Relaxed point defects in CaO (P63/mmc)

Each is one defect in a periodic cell, named by the atoms that it adds and removes. Nearby atoms may have rearranged, and its site needn't be the most stable one. Unless it was free, the lattice is the bulk crystal's, which may come from another functional.

One O vacancy (Ca36O35, charge +2), loosely relaxed in r2SCAN:
71
Lattice="10.0446 0 0 5.0223 8.6989 0 0 0 11.3546" pbc="T T T"
Ca 1.703 2.913 0.003
Ca 5.025 2.903 0.001
Ca 8.349 2.913 0.003
Ca 3.354 5.796 0
Ca 10.048 5.822 0.034
Ca 5.026 8.668 0.004
Ca 8.395 8.687 0.032
Ca 11.702 8.686 0.032
O 1.663 0.973 1.37
O 5.026 0.965 1.409
O 8.389 0.974 1.37
O 10.048 3.847 1.371
O 3.333 3.855 1.386
O 6.716 3.856 1.385
O 5.026 6.781 1.385
O 8.372 6.764 1.409
O 11.723 6.765 1.41
Ca 3.36 1.922 2.816
Ca 6.69 1.923 2.816
Ca 10.047 1.93 2.829
Ca 5.024 4.828 2.818
Ca 8.377 4.843 2.815
Ca 11.717 4.844 2.816
Ca 6.709 7.727 2.816
Ca 13.385 7.727 2.816
Ca 10.046 7.729 2.874
O 1.645 0.984 4.321
O 5.026 0.977 4.298
O 8.406 0.984 4.32
O 10.047 3.826 4.321
O 3.363 3.873 4.275
O 6.688 3.873 4.275
O 5.026 6.749 4.275
O 8.362 6.759 4.298
O 11.732 6.76 4.298
Ca 1.79 2.964 5.573
Ca 8.262 2.964 5.572
Ca 5.026 8.566 5.57
Ca 6.7 0 5.679
Ca 5.025 2.896 5.68
Ca 3.349 5.8 5.681
Ca 6.702 5.8 5.683
Ca 10.047 5.798 5.675
Ca 8.373 8.698 5.678
O 3.298 1.94 7.066
O 6.754 1.943 7.065
O 5.026 4.831 7.065
O 8.395 4.78 7.065
O 11.702 4.782 7.065
O 10.048 7.73 7.085
O 6.665 7.775 7.065
O 13.434 7.774 7.065
Ca 5.028 0.965 8.526
Ca 3.349 3.865 8.518
Ca 6.704 3.866 8.519
Ca 5.028 6.767 8.519
Ca 8.374 6.766 8.526
Ca 11.724 6.767 8.525
Ca 1.827 0.882 8.611
Ca 8.226 0.881 8.612
Ca 10.05 4.033 8.61
O 10.048 1.931 9.524
O 3.366 1.918 9.978
O 6.686 1.918 9.98
O 5.025 4.832 9.965
O 8.383 4.851 9.978
O 11.715 4.851 9.978
O 6.72 7.728 9.978
O 10.048 7.73 9.955
O 13.378 7.726 9.979
Ca 6.697 5.796 11.352

One O vacancy (Ca36O35, charge +1, atomic moments summing to 0.3 μB), loosely relaxed in r2SCAN:
71
Lattice="10.0446 0 0 5.0223 8.6989 0 0 0 11.3546" pbc="T T T"
Ca 1.682 2.901 0.001
Ca 8.368 2.902 -0.001
Ca 10.048 5.811 0.016
Ca 5.026 8.692 -0.001
Ca 8.385 8.692 0.015
Ca 11.711 8.691 0.016
O 1.673 0.967 1.382
O 5.025 0.964 1.395
O 8.378 0.968 1.381
O 3.344 3.86 1.385
O 6.707 3.86 1.385
O 10.047 3.859 1.382
O 5.025 6.772 1.384
O 8.373 6.765 1.394
O 11.722 6.765 1.395
Ca 3.359 1.926 2.82
Ca 6.691 1.926 2.821
Ca 10.047 1.931 2.829
Ca 5.026 4.831 2.829
Ca 8.372 4.841 2.82
Ca 11.721 4.841 2.82
Ca 6.707 7.724 2.82
Ca 13.388 7.725 2.821
Ca 10.046 7.73 2.857
O 1.664 0.973 4.292
O 5.026 0.97 4.289
O 8.388 0.973 4.292
O 10.047 3.849 4.292
O 3.35 3.864 4.282
O 6.702 3.862 4.283
O 5.025 6.767 4.283
O 8.368 6.762 4.29
O 11.726 6.763 4.289
Ca 1.736 2.933 5.617
Ca 8.317 2.933 5.621
Ca 5.027 8.631 5.621
Ca 3.351 0.001 5.676
Ca 6.702 0.001 5.677
Ca 5.025 2.897 5.675
Ca 3.35 5.799 5.675
Ca 6.702 5.8 5.676
Ca 10.049 5.797 5.675
O 3.33 1.936 7.066
O 6.721 1.937 7.067
O 5.027 4.832 7.065
O 8.381 4.812 7.065
O 11.715 4.811 7.065
O 6.687 7.747 7.065
O 10.049 7.731 7.074
O 13.412 7.747 7.067
Ca 5.026 0.964 8.516
Ca 3.349 3.864 8.509
Ca 6.704 3.864 8.51
Ca 5.027 6.769 8.511
Ca 8.377 6.766 8.516
Ca 11.722 6.766 8.516
Ca 1.752 0.923 8.578
Ca 8.302 0.924 8.579
Ca 10.049 3.95 8.578
O 10.048 1.932 9.812
O 3.354 1.921 9.964
O 6.697 1.92 9.964
O 5.025 4.832 9.954
O 8.383 4.84 9.964
O 11.713 4.839 9.964
O 6.712 7.734 9.964
O 10.048 7.731 9.958
O 13.384 7.735 9.964
Ca 5.026 2.902 11.349
Ca 3.353 5.797 11.348
Ca 6.697 5.796 11.348

One Ca vacancy (Ca35O36, charge -2), relaxed in r2SCAN:
71
Lattice="10.0446 0 0 5.0223 8.6989 0 0 0 11.3546" pbc="T T T"
Ca 5.021 2.894 0.012
Ca 6.701 5.805 0.013
Ca 13.385 5.806 0.014
Ca 10.043 0.041 0.071
Ca 8.402 2.883 0.072
Ca 11.686 2.883 0.07
O 1.795 0.897 1.3
O 8.247 0.897 1.3
O 10.043 4.012 1.301
O 5.022 0.968 1.389
O 3.349 3.868 1.388
O 6.692 3.869 1.388
O 5.021 6.767 1.387
O 8.37 6.767 1.389
O 11.716 6.768 1.389
Ca 3.265 1.907 2.836
Ca 6.777 1.909 2.835
Ca 5.019 4.835 2.835
Ca 8.43 4.776 2.835
Ca 11.655 4.776 2.836
Ca 10.041 7.734 2.835
Ca 6.678 7.817 2.836
Ca 13.409 7.815 2.835
O 5.022 0.968 4.281
O 3.35 3.867 4.283
O 6.692 3.868 4.283
O 5.022 6.765 4.283
O 8.37 6.767 4.282
O 11.716 6.767 4.281
O 1.794 0.896 4.37
O 8.247 0.896 4.37
O 10.042 4.01 4.37
Ca 10.043 0.039 5.6
Ca 8.402 2.882 5.598
Ca 11.686 2.883 5.601
Ca 5.022 2.893 5.66
Ca 6.702 5.805 5.658
Ca 10.044 5.82 5.684
Ca 13.385 5.805 5.657
Ca 8.386 8.691 5.682
Ca 11.701 8.691 5.683
O 3.352 1.942 7.075
O 6.692 1.942 7.075
O 10.044 1.935 7.064
O 5.021 4.835 7.062
O 8.361 4.834 7.074
O 11.728 4.834 7.074
O 6.692 7.726 7.075
O 10.043 7.735 7.101
O 13.397 7.725 7.074
Ca 1.672 0.97 8.513
Ca 5.023 0.983 8.513
Ca 8.373 0.969 8.513
Ca 3.344 3.865 8.512
Ca 6.701 3.866 8.512
Ca 10.045 3.869 8.513
Ca 5.023 6.776 8.512
Ca 8.36 6.762 8.513
Ca 11.729 6.764 8.513
O 10.043 7.736 9.925
O 3.351 1.944 9.951
O 6.691 1.944 9.95
O 10.043 1.937 9.96
O 5.02 4.836 9.962
O 8.359 4.834 9.951
O 11.728 4.836 9.95
O 6.691 7.727 9.951
O 13.396 7.727 9.95
Ca 10.044 5.821 11.34
Ca 8.386 8.692 11.343
Ca 11.702 8.692 11.342

One interstitial O atom (Ca36O37, charge -2), loosely relaxed in r2SCAN:
73
Lattice="10.0446 0 0 5.0223 8.6989 0 0 0 11.3546" pbc="T T T"
Ca 5.023 2.9 0.007
Ca 5.023 8.696 0.232
O 1.946 1.123 1.257
O 8.097 1.124 1.255
O 5.02 6.447 1.258
O 5.02 0.951 1.388
O 3.335 3.873 1.388
O 6.712 3.873 1.388
O 10.044 3.907 1.372
O 8.407 6.746 1.373
O 11.68 6.742 1.372
O 5.022 8.697 2.45
Ca 3.357 1.939 2.817
Ca 6.683 1.938 2.817
Ca 5.023 4.817 2.818
Ca 8.372 4.834 2.835
Ca 11.716 4.83 2.835
Ca 10.045 7.731 2.835
Ca 10.044 1.982 2.863
Ca 6.739 7.706 2.864
Ca 13.349 7.705 2.862
O 5.02 0.949 4.295
O 3.333 3.875 4.294
O 6.713 3.874 4.294
O 10.045 3.909 4.323
O 8.409 6.745 4.323
O 11.681 6.742 4.323
O 1.788 1.03 4.366
O 8.257 1.031 4.365
O 5.021 6.633 4.364
Ca 5.023 8.697 5.562
Ca 3.356 0.004 5.685
Ca 6.688 0.004 5.682
Ca 1.683 2.904 5.682
Ca 5.023 2.9 5.653
Ca 8.363 2.904 5.684
Ca 3.349 5.79 5.684
Ca 6.696 5.791 5.682
Ca 10.045 5.799 5.692
O 3.362 1.942 7.069
O 6.684 1.939 7.069
O 10.046 1.918 7.065
O 5.024 4.817 7.069
O 8.371 4.833 7.083
O 11.718 4.832 7.083
O 6.685 7.738 7.067
O 10.046 7.731 7.083
O 13.405 7.74 7.066
Ca 1.661 0.957 8.534
Ca 5.023 0.976 8.502
Ca 8.388 0.959 8.534
Ca 3.358 3.864 8.502
Ca 6.69 3.862 8.503
Ca 10.045 3.858 8.511
Ca 5.022 6.784 8.535
Ca 8.365 6.771 8.511
Ca 11.728 6.77 8.51
O 3.375 1.95 9.917
O 6.669 1.947 9.917
O 5.023 4.802 9.917
O 8.381 4.84 9.922
O 11.706 4.838 9.923
O 10.044 7.718 9.923
O 10.046 1.936 9.96
O 6.7 7.73 9.96
O 13.387 7.731 9.959
Ca 3.37 0.003 11.333
Ca 6.673 0.002 11.336
Ca 1.689 2.917 11.335
Ca 8.357 2.918 11.333
Ca 3.339 5.778 11.334
Ca 6.704 5.779 11.336
Ca 10.044 5.798 11.339

One interstitial O atom (Ca36O37, charge -1, atomic moments summing to 0.9 μB), loosely relaxed in r2SCAN:
73
Lattice="10.0446 0 0 5.0223 8.6989 0 0 0 11.3546" pbc="T T T"
Ca 5.001 2.886 0.015
Ca 8.33 2.89 0.002
Ca 15.016 8.667 0.006
O 1.885 1.082 1.342
O 8.072 1.059 1.304
O 4.96 6.461 1.301
O 4.974 0.948 1.392
O 3.308 3.831 1.392
O 6.693 3.865 1.398
O 10.03 3.886 1.391
O 8.38 6.739 1.391
O 11.688 6.748 1.374
O 0.203 0.121 2.149
Ca 6.667 1.939 2.822
Ca 5.011 4.804 2.822
Ca 8.374 4.833 2.845
Ca 11.736 4.855 2.836
Ca 10.07 7.735 2.835
Ca 13.459 7.769 2.791
Ca 3.363 1.94 2.874
Ca 10.009 2.047 2.92
Ca 6.776 7.646 2.916
O 5.033 0.963 4.3
O 8.344 1.013 4.315
O 3.35 3.876 4.3
O 6.718 3.88 4.299
O 10.062 3.93 4.332
O 5.05 6.72 4.315
O 8.432 6.748 4.331
O 11.741 6.78 4.285
O 1.764 1.02 4.366
Ca 0.022 0.013 5.635
Ca 3.37 0.007 5.693
Ca 6.712 0.009 5.666
Ca 1.691 2.916 5.696
Ca 5.035 2.907 5.671
Ca 8.372 2.914 5.686
Ca 3.364 5.808 5.663
Ca 6.71 5.794 5.688
Ca 10.074 5.817 5.693
O 3.37 1.944 7.082
O 6.7 1.943 7.062
O 10.047 1.932 7.077
O 5.031 4.831 7.063
O 8.383 4.839 7.079
O 11.736 4.845 7.083
O 6.698 7.736 7.076
O 10.062 7.741 7.082
O 13.411 7.741 7.06
Ca 1.669 0.965 8.524
Ca 5.02 0.97 8.509
Ca 8.361 0.961 8.512
Ca 3.348 3.859 8.51
Ca 6.689 3.862 8.519
Ca 10.037 3.858 8.519
Ca 5.015 6.76 8.511
Ca 8.359 6.76 8.518
Ca 11.714 6.764 8.507
O 6.658 1.935 9.927
O 5.004 4.798 9.927
O 8.36 4.824 9.946
O 11.683 4.814 9.941
O 10.01 7.709 9.94
O 13.364 7.713 9.942
O 3.337 1.924 9.955
O 10.027 1.914 9.966
O 6.673 7.727 9.965
Ca 11.699 2.914 11.342
Ca 13.357 5.758 11.34
Ca 8.376 8.67 11.343
Ca 11.666 8.686 11.337
Ca 6.67 5.767 11.353
Ca 10.024 5.786 11.353

One interstitial Ca atom (Ca37O36, charge +2), loosely relaxed in r2SCAN:
73
Lattice="10.0446 0 0 5.0223 8.6989 0 0 0 11.3546" pbc="T T T"
O 1.647 0.949 1.346
O 8.397 0.95 1.344
O 5.018 6.796 1.344
O 5.02 0.951 1.391
O 3.335 3.874 1.391
O 6.711 3.872 1.392
O 10.043 3.911 1.414
O 8.41 6.743 1.414
O 11.676 6.739 1.413
Ca 0 0 2.424
Ca 3.353 1.937 2.815
Ca 6.686 1.934 2.815
Ca 5.023 4.821 2.814
Ca 8.367 4.832 2.833
Ca 11.719 4.828 2.832
Ca 10.045 7.734 2.832
Ca 10.044 2.343 3
Ca 7.05 7.524 3.001
Ca 13.037 7.525 2.995
O 1.614 0.93 4.167
O 8.434 0.934 4.163
O 5.026 6.836 4.164
O 5.02 0.951 4.272
O 3.336 3.874 4.272
O 6.712 3.873 4.272
O 10.045 3.961 4.367
O 8.455 6.72 4.367
O 11.637 6.717 4.365
Ca 0 0 5.684
Ca 3.374 0.011 5.721
Ca 6.672 0.011 5.715
Ca 1.698 2.915 5.717
Ca 5.023 2.899 5.667
Ca 8.348 2.915 5.721
Ca 3.346 5.771 5.719
Ca 6.7 5.771 5.718
Ca 10.045 5.799 5.771
O 10.047 1.931 7.028
O 6.695 7.732 7.028
O 13.395 7.735 7.027
O 3.348 1.934 7.054
O 6.698 1.931 7.053
O 5.025 4.834 7.053
O 8.344 4.818 7.09
O 11.746 4.817 7.089
O 10.048 7.763 7.089
Ca 1.696 0.976 8.467
Ca 5.022 0.973 8.536
Ca 8.353 0.98 8.466
Ca 3.356 3.865 8.536
Ca 6.692 3.861 8.537
Ca 10.044 3.869 8.523
Ca 5.021 6.744 8.466
Ca 8.374 6.767 8.523
Ca 11.719 6.764 8.522
O 10.046 1.947 9.912
O 6.708 7.724 9.912
O 13.379 7.726 9.911
O 3.343 1.932 9.961
O 6.7 1.929 9.961
O 5.024 4.837 9.961
O 8.369 4.833 9.969
O 11.717 4.831 9.969
O 10.045 7.732 9.969
Ca 15.064 8.698 11.075
Ca 1.674 2.901 11.334
Ca 5.022 2.899 11.349
Ca 8.37 2.901 11.33
Ca 6.698 5.797 11.334
Ca 10.043 5.798 11.326
Ca 13.39 5.797 11.33
Ca 8.372 8.698 11.33
Ca 11.715 8.697 11.333

O in place of one Ca atom (Ca35O37, charge -2), loosely relaxed in r2SCAN:
72
Lattice="10.0446 0 0 5.0223 8.6989 0 0 0 11.3546" pbc="T T T"
Ca 5.019 2.91 0.024
Ca 8.394 2.971 0.02
Ca 6.696 5.841 0.023
Ca 13.389 5.834 0.026
Ca 10.063 0.103 0.133
Ca 11.671 2.9 0.105
O 8.095 0.697 1.344
O 1.876 0.901 1.314
O 10.105 4.122 1.294
O 5.039 0.98 1.384
O 3.362 3.891 1.398
O 6.687 3.888 1.376
O 5.029 6.793 1.409
O 8.375 6.781 1.385
O 11.73 6.802 1.392
O 9.102 1.728 1.763
Ca 3.29 1.916 2.841
Ca 8.465 4.739 2.821
Ca 5.045 4.829 2.84
Ca 11.67 4.783 2.844
Ca 10.054 7.737 2.828
Ca 6.694 7.824 2.845
Ca 6.802 1.923 2.864
Ca 13.412 7.732 2.929
O 5.035 0.966 4.287
O 3.371 3.871 4.294
O 6.707 3.852 4.29
O 5.032 6.745 4.308
O 11.729 6.749 4.299
O 8.383 6.765 4.284
O 8.236 0.85 4.41
O 1.808 0.894 4.382
O 10.058 3.997 4.377
Ca 10.056 0.032 5.613
Ca 8.42 2.867 5.6
Ca 11.7 2.881 5.6
Ca 5.029 2.889 5.665
Ca 3.354 5.788 5.687
Ca 6.719 5.799 5.659
Ca 10.047 5.809 5.678
Ca 8.395 8.688 5.685
Ca 11.693 8.68 5.706
O 3.359 1.943 7.078
O 6.696 1.943 7.086
O 10.057 1.932 7.069
O 5.036 4.831 7.075
O 8.368 4.829 7.079
O 11.734 4.832 7.08
O 6.697 7.725 7.086
O 10.041 7.722 7.106
O 13.403 7.719 7.093
Ca 1.678 0.983 8.526
Ca 5.017 0.998 8.498
Ca 8.381 0.978 8.521
Ca 3.348 3.874 8.529
Ca 6.704 3.877 8.507
Ca 10.057 3.877 8.505
Ca 5.025 6.791 8.535
Ca 8.353 6.773 8.509
Ca 11.74 6.761 8.505
O 8.366 4.869 9.948
O 10.04 7.756 9.899
O 6.699 1.949 9.963
O 3.356 1.962 9.954
O 10.036 1.955 9.965
O 5.025 4.855 9.97
O 11.736 4.854 9.951
O 6.675 7.762 9.97
O 13.39 7.759 9.969
Ca 3.371 0.002 11.335
Ca 10.052 5.862 11.33
Ca 11.628 8.665 11.278

O in place of one Ca atom (Ca35O37, charge -4), relaxed in r2SCAN:
72
Lattice="10.0446 0 0 5.0223 8.6989 0 0 0 11.3546" pbc="T T T"
Ca 5.015 2.898 0.015
O 5.013 0.94 1.347
O 3.321 3.877 1.346
O 6.709 3.878 1.345
O 10.038 3.914 1.299
O 8.404 6.741 1.306
O 11.67 6.739 1.306
O 1.893 1.099 1.397
O 8.13 1.103 1.397
O 5.015 6.501 1.399
Ca 10.038 1.909 2.654
Ca 6.668 7.737 2.68
Ca 13.4 7.737 2.682
Ca 3.367 1.943 2.85
Ca 5.014 4.797 2.849
Ca 8.355 4.825 2.781
Ca 11.719 4.823 2.782
Ca 10.035 7.74 2.784
Ca 6.66 1.946 2.851
O 10.036 0.003 3.306
O 10.038 3.897 4.238
O 8.396 6.741 4.244
O 11.677 6.739 4.244
O 5.013 0.938 4.278
O 3.321 3.872 4.278
O 6.709 3.876 4.277
O 1.97 1.128 4.418
O 8.051 1.129 4.423
O 5.011 6.419 4.416
Ca 15.057 8.697 5.447
Ca 10.036 5.792 5.616
Ca 5.016 2.894 5.659
Ca 8.358 2.9 5.654
Ca 11.717 2.899 5.654
Ca 6.692 5.788 5.656
Ca 13.38 5.785 5.659
Ca 8.373 8.693 5.659
Ca 11.697 8.691 5.66
O 10.038 1.925 7.001
O 8.37 4.832 7.045
O 11.701 4.831 7.045
O 6.685 7.729 7.005
O 10.035 7.714 7.048
O 13.387 7.729 7.006
O 3.371 1.947 7.103
O 6.659 1.945 7.105
O 5.015 4.796 7.102
Ca 1.627 0.939 8.516
Ca 8.406 0.94 8.517
Ca 5.015 0.961 8.517
Ca 3.339 3.867 8.513
Ca 6.692 3.865 8.513
Ca 10.037 3.881 8.466
Ca 5.016 6.814 8.519
Ca 8.379 6.753 8.469
Ca 11.696 6.754 8.47
O 10.038 2.075 9.809
O 6.814 7.659 9.812
O 13.263 7.66 9.812
O 3.354 1.939 9.935
O 6.676 1.939 9.935
O 5.015 4.818 9.934
O 8.357 4.828 9.912
O 11.718 4.828 9.913
O 10.037 7.737 9.915
Ca 3.273 0.006 11.319
Ca 6.755 0.005 11.319
Ca 1.643 2.84 11.313
Ca 8.388 2.84 11.314
Ca 10.038 5.799 11.289
Ca 3.381 5.853 11.317
Ca 6.649 5.854 11.318

O in place of one Ca atom (Ca35O37, charge -1, atomic moments summing to 0.9 μB), loosely relaxed in r2SCAN:
72
Lattice="10.0446 0 0 5.0223 8.6989 0 0 0 11.3546" pbc="T T T"
Ca 0.091 0.015 0.03
Ca 5.021 2.905 0.011
Ca 8.41 2.982 0.018
Ca 6.709 5.819 0.022
Ca 13.394 5.815 0.014
Ca 1.669 2.893 0.066
O 1.829 0.893 1.283
O 8.218 0.884 1.323
O 10.074 4.053 1.272
O 5.05 0.967 1.384
O 3.361 3.882 1.395
O 6.69 3.873 1.377
O 5.019 6.791 1.393
O 8.39 6.77 1.379
O 11.743 6.817 1.384
O 8.983 1.708 2.21
Ca 3.25 1.908 2.839
Ca 8.441 4.746 2.826
Ca 5.026 4.835 2.837
Ca 11.664 4.771 2.846
Ca 10.038 7.728 2.836
Ca 6.689 7.822 2.834
Ca 6.666 1.961 2.882
Ca 13.407 7.706 2.901
O 8.223 0.862 4.334
O 5.022 0.969 4.293
O 3.352 3.871 4.286
O 6.687 3.862 4.289
O 5.015 6.76 4.291
O 8.374 6.766 4.286
O 11.731 6.762 4.289
O 1.8 0.887 4.381
O 10.048 4.005 4.366
Ca 0.029 0.034 5.622
Ca 8.411 2.897 5.611
Ca 11.687 2.877 5.602
Ca 5.015 2.896 5.672
Ca 3.345 5.793 5.679
Ca 6.711 5.808 5.655
Ca 10.047 5.82 5.682
Ca 8.393 8.686 5.687
Ca 11.685 8.68 5.707
O 3.356 1.943 7.078
O 6.704 1.943 7.071
O 10.044 1.936 7.066
O 5.03 4.836 7.067
O 8.367 4.83 7.071
O 11.731 4.833 7.078
O 6.694 7.729 7.081
O 10.06 7.737 7.104
O 13.407 7.736 7.077
Ca 1.686 0.985 8.509
Ca 5.031 0.993 8.504
Ca 8.386 0.981 8.514
Ca 3.353 3.871 8.521
Ca 6.706 3.877 8.5
Ca 10.063 3.878 8.501
Ca 5.033 6.775 8.511
Ca 8.373 6.771 8.501
Ca 11.748 6.765 8.507
O 3.368 1.952 9.946
O 10.076 7.755 9.924
O 6.724 1.95 9.97
O 10.04 1.943 9.986
O 5.032 4.849 9.966
O 8.373 4.849 9.951
O 11.742 4.848 9.952
O 6.699 7.737 9.952
O 13.417 7.766 9.98
Ca 3.389 0.001 11.331
Ca 10.064 5.854 11.33
Ca 11.669 8.686 11.298

O in place of one Ca atom (Ca35O37, charge -3, atomic moments summing to 0.9 μB), relaxed in r2SCAN:
72
Lattice="10.0446 0 0 5.0223 8.6989 0 0 0 11.3546" pbc="T T T"
O 5.032 0.96 1.342
O 3.344 3.894 1.339
O 6.712 3.889 1.339
O 10.056 3.949 1.286
O 8.419 6.762 1.309
O 1.881 1.111 1.381
O 8.209 1.108 1.428
O 5.048 6.581 1.448
O 11.734 6.787 1.354
Ca 10.043 1.996 2.566
Ca 6.719 7.726 2.651
Ca 6.654 1.941 2.837
Ca 3.391 1.956 2.789
Ca 5.009 4.805 2.84
Ca 8.353 4.83 2.772
Ca 11.739 4.851 2.782
Ca 10.061 7.745 2.791
Ca 13.498 7.81 2.768
O 0.182 0.171 3.53
O 10.026 3.854 4.211
O 8.368 6.729 4.231
O 4.967 0.934 4.279
O 1.927 1.047 4.318
O 3.301 3.831 4.272
O 6.689 3.858 4.265
O 11.666 6.724 4.258
O 8.024 1.021 4.376
O 4.947 6.466 4.388
Ca 8.332 2.849 5.625
Ca 11.684 2.874 5.64
Ca 6.657 5.768 5.642
Ca 10.01 5.759 5.609
Ca 15 8.637 5.639
Ca 4.996 2.872 5.655
Ca 13.347 5.754 5.662
Ca 8.361 8.649 5.665
Ca 11.657 8.658 5.672
O 10.019 1.891 6.991
O 8.344 4.8 7.021
O 11.677 4.791 7.026
O 6.66 7.711 7.006
O 10.001 7.686 7.04
O 13.355 7.698 7.028
O 3.33 1.912 7.063
O 6.649 1.921 7.091
O 4.996 4.783 7.089
Ca 1.624 0.938 8.536
Ca 8.39 0.938 8.548
Ca 5.01 0.952 8.512
Ca 3.329 3.863 8.501
Ca 6.688 3.862 8.494
Ca 10.027 3.881 8.456
Ca 8.369 6.741 8.47
Ca 11.691 6.749 8.479
Ca 5.008 6.797 8.554
O 10.04 2.088 9.806
O 6.82 7.665 9.815
O 13.265 7.666 9.826
O 3.363 1.949 9.917
O 6.688 1.946 9.935
O 5.021 4.835 9.939
O 8.367 4.842 9.909
O 11.73 4.848 9.91
O 10.051 7.75 9.917
Ca 3.289 0.017 11.301
Ca 6.787 0.018 11.335
Ca 1.659 2.87 11.283
Ca 5.029 2.913 11.346
Ca 8.393 2.869 11.292
Ca 10.062 5.827 11.29
Ca 3.402 5.885 11.339
Ca 6.664 5.864 11.312

Ca in place of one O atom (Ca37O35, charge +2), loosely relaxed in r2SCAN:
72
Lattice="10.0446 0 0 5.0223 8.6989 0 0 0 11.3546" pbc="T T T"
Ca 5.025 2.879 0.038
Ca 8.325 2.878 0.04
Ca 11.698 2.887 0.018
Ca 10.018 5.813 0.041
Ca 13.374 5.811 0.036
Ca 8.368 8.67 0.039
Ca 11.69 8.682 0.001
Ca 15.028 8.674 0.036
Ca 6.673 5.789 0.088
O 1.655 0.953 1.355
O 4.996 0.953 1.378
O 8.347 0.953 1.38
O 6.674 3.823 1.415
O 3.325 3.853 1.357
O 10.023 3.857 1.356
O 11.695 6.749 1.379
O 4.971 6.769 1.413
O 8.374 6.769 1.412
Ca 3.347 1.906 2.789
Ca 10.004 1.908 2.803
Ca 5.003 4.821 2.844
Ca 8.348 4.822 2.843
Ca 11.696 4.843 2.79
Ca 6.674 7.717 2.84
Ca 6.671 1.909 2.854
Ca 10.027 7.722 2.869
Ca 13.359 7.722 2.855
O 1.649 0.94 4.239
O 3.349 3.863 4.238
O 10.01 3.855 4.24
O 4.995 0.957 4.288
O 8.358 0.959 4.296
O 6.674 3.846 4.291
O 11.696 6.745 4.287
O 4.996 6.754 4.29
O 8.349 6.754 4.288
Ca 1.681 2.902 5.411
Ca 8.318 2.905 5.641
Ca 6.677 5.787 5.646
Ca 4.999 8.648 5.64
Ca 5.001 2.885 5.658
Ca 10.019 5.78 5.659
Ca 13.37 5.786 5.658
Ca 8.345 8.685 5.658
Ca 11.698 8.685 5.679
O 3.287 1.938 7.033
O 11.697 4.776 7.029
O 6.662 1.931 7.072
O 5.051 4.848 7.08
O 8.294 4.861 7.083
O 6.685 7.651 7.08
O 10.008 7.709 7.075
O 13.374 7.701 7.071
Ca 11.688 2.884 8.168
Ca 5.005 0.949 8.497
Ca 8.321 0.936 8.543
Ca 6.688 3.846 8.505
Ca 5.002 6.771 8.506
Ca 8.345 6.751 8.511
Ca 11.696 6.755 8.497
Ca 1.696 0.539 8.65
Ca 3.701 4.066 8.655
Ca 9.679 4.095 8.66
O 3.269 1.964 9.848
O 10.088 1.959 9.842
O 11.699 4.747 9.845
O 6.669 1.927 9.958
O 5.086 4.871 10.043
O 8.258 4.864 10.044
O 6.668 7.624 10.041
O 10.006 7.71 9.952
O 13.374 7.712 9.958

Ca in place of one O atom (Ca37O35, charge +4), relaxed in r2SCAN:
72
Lattice="10.0446 0 0 5.0223 8.6989 0 0 0 11.3546" pbc="T T T"
Ca 6.678 0.002 0.049
Ca 5.058 2.918 0.044
Ca 6.699 5.761 0.044
Ca 10.033 5.815 0.046
Ca 8.303 2.939 0.082
Ca 1.765 2.975 0.107
Ca 5.003 8.582 0.106
Ca 8.452 8.653 0.176
O 1.659 0.974 1.439
O 8.401 0.97 1.384
O 6.732 3.847 1.435
O 10.055 3.84 1.384
O 3.345 3.875 1.405
O 5.014 6.763 1.406
O 11.704 6.773 1.399
O 5.037 0.973 1.469
O 8.373 6.75 1.469
Ca 3.375 1.948 2.831
Ca 5.04 4.821 2.813
Ca 11.714 4.901 2.763
Ca 6.696 7.7 2.832
Ca 13.331 7.701 2.764
Ca 6.681 1.932 2.861
Ca 10.011 1.952 2.86
Ca 8.362 4.846 2.861
Ca 10.039 7.735 2.896
O 3.435 3.934 4.215
O 5.007 6.659 4.216
O 4.962 0.995 4.338
O 8.34 0.99 4.332
O 6.667 3.883 4.318
O 10.005 3.881 4.333
O 8.314 6.805 4.338
O 11.715 6.767 4.314
O 1.484 1.077 4.562
Ca 11.883 3.284 5.389
Ca 14.819 8.366 5.393
Ca 8.208 2.991 5.604
Ca 6.627 0.016 5.693
Ca 5.012 2.924 5.703
Ca 6.67 5.795 5.701
Ca 13.375 5.81 5.704
Ca 9.995 5.851 5.695
Ca 8.402 8.681 5.676
Ca 1.011 1.353 6.827
O 3.116 1.947 7.115
O 6.684 1.949 7.083
O 8.35 4.836 7.084
O 11.673 4.824 7.057
O 4.982 4.858 7.085
O 9.996 7.761 7.123
O 13.378 7.775 7.058
O 6.566 7.932 7.116
Ca 8.165 0.863 8.59
Ca 5.046 0.992 8.576
Ca 3.319 3.881 8.565
Ca 6.682 3.875 8.558
Ca 10.032 4.1 8.591
Ca 8.364 6.734 8.578
Ca 4.995 6.786 8.566
Ca 11.7 6.777 8.55
O 10.153 1.872 8.841
Ca 2.039 0.757 9.027
O 6.713 1.928 10.01
O 5.02 4.835 9.984
O 8.382 4.822 10.01
O 11.703 4.84 9.997
O 13.379 7.744 9.996
O 10.007 7.755 9.975
O 3.436 1.964 10.106
O 6.715 7.642 10.105
Ca 3.354 5.798 11.35
